Relaxed structures: I41md NbAs(001) on Im-3m W(100)

4 cells of NbAs(001) on 5 of W(100), with [100] along [02-1]; the film is strained by +2.3% and +2.3% in the plane and −1.9% along its normal. The learned potential PET-MAD placed the film on the substrate, for up to three pairs of terminations. DFT then relaxed up to 6 Å on each side of the interface, with the rest of the substrate held and the rest of the film rigid, and the same atoms of each slab alone.

The interface (16 As, 16 Nb and 40 W atoms), relaxed in r2SCAN+rVV10:
72
Lattice="3.1589 6.3177 0 -6.3177 3.1589 0 0 0 35.84" pbc="T T F"
W -1.573 1.579 6.767
W -4.732 4.738 6.767
W -1.573 4.738 6.767
W 1.586 4.738 6.767
W -1.573 7.897 6.767
W -6.315 3.159 8.162
W -3.156 3.159 8.162
W 0.002 3.159 8.162
W -3.156 6.318 8.162
W 0.002 6.318 8.162
W -1.579 1.58 9.812
W -4.738 4.738 9.812
W -1.579 4.738 9.812
W 1.58 4.738 9.812
W -1.579 7.897 9.812
W 0 0 11.356
W -3.159 3.159 11.356
W 0 3.159 11.356
W -3.159 6.318 11.356
W 0 6.318 11.356
W -1.575 1.581 12.947
W -4.744 4.743 12.949
W 1.578 4.74 12.943
W -1.584 4.742 12.96
W -1.576 7.898 12.962
W -6.303 3.158 14.501
W -3.162 3.164 14.531
W -0.016 3.168 14.498
W -3.158 6.325 14.534
W -0.003 6.318 14.533
W -1.589 1.56 16.1
W 1.579 4.739 16.08
W -4.734 4.78 16.109
W -1.62 4.789 16.165
W -1.536 7.854 16.167
W -6.189 3.135 17.559
W -0.147 3.189 17.567
W -3.182 3.179 17.673
W 0.173 6.206 17.763
W -3.291 6.452 17.767
Nb -2.153 4.746 19.563
Nb -0.861 7.863 19.603
Nb 0.859 3.079 19.837
Nb 2.429 6.373 19.864
As -1.6 2.388 20.549
As -4.579 3.915 20.542
As 0.092 5.534 20.548
As -3.12 7.074 20.543
Nb -0.743 3.944 22.517
Nb -3.853 5.499 22.503
Nb 0.836 7.113 22.51
Nb -2.275 8.664 22.515
As 0.071 1.567 23.437
As 1.65 4.726 23.446
As -3.089 3.147 23.47
As -1.51 6.306 23.457
Nb -1.509 2.357 25.395
Nb -4.667 3.937 25.395
Nb 0.071 5.516 25.395
Nb -3.088 7.096 25.395
As 0.86 3.147 26.335
As -2.299 4.726 26.335
As 2.439 6.305 26.335
As -0.719 7.885 26.335
Nb 0.067 1.571 28.318
Nb -3.092 3.15 28.318
Nb 1.646 4.73 28.318
Nb -1.513 6.309 28.318
As -0.725 3.94 29.219
As -3.884 5.519 29.219
As 0.854 7.098 29.219
As -2.304 8.678 29.219

The strained slab of I41md NbAs(001) alone (16 As and 16 Nb atoms), relaxed in r2SCAN+rVV10:
32
Lattice="3.1589 6.3177 0 -6.3177 3.1589 0 0 0 24" pbc="T T F"
As 0.277 5.604 6.384
Nb 2.578 6.371 7.429
Nb -0.332 7.699 7.828
Nb -1.79 4.768 7.89
As -4.393 3.852 8.214
As -2.821 7.066 8.224
As -1.1 2.326 8.296
Nb 1.071 4.747 8.71
Nb -3.811 5.562 10.247
Nb -2.302 8.698 10.237
Nb 0.881 7.132 10.265
Nb -0.822 3.962 10.414
As 0.108 1.591 11.24
As -3.14 3.154 11.282
As 1.643 4.752 11.3
As -1.499 6.368 11.275
Nb -1.515 2.386 13.23
Nb -4.673 3.965 13.23
Nb 0.065 5.545 13.23
Nb -3.094 7.124 13.23
As 0.854 3.175 14.17
As -2.305 4.754 14.17
As 2.433 6.334 14.17
As -0.725 7.913 14.17
Nb 0.061 1.599 16.153
Nb -3.098 3.179 16.153
Nb 1.64 4.758 16.153
Nb -1.519 6.338 16.153
As -0.731 3.968 17.054
As -3.89 5.547 17.054
As 0.848 7.127 17.054
As -2.31 8.706 17.054
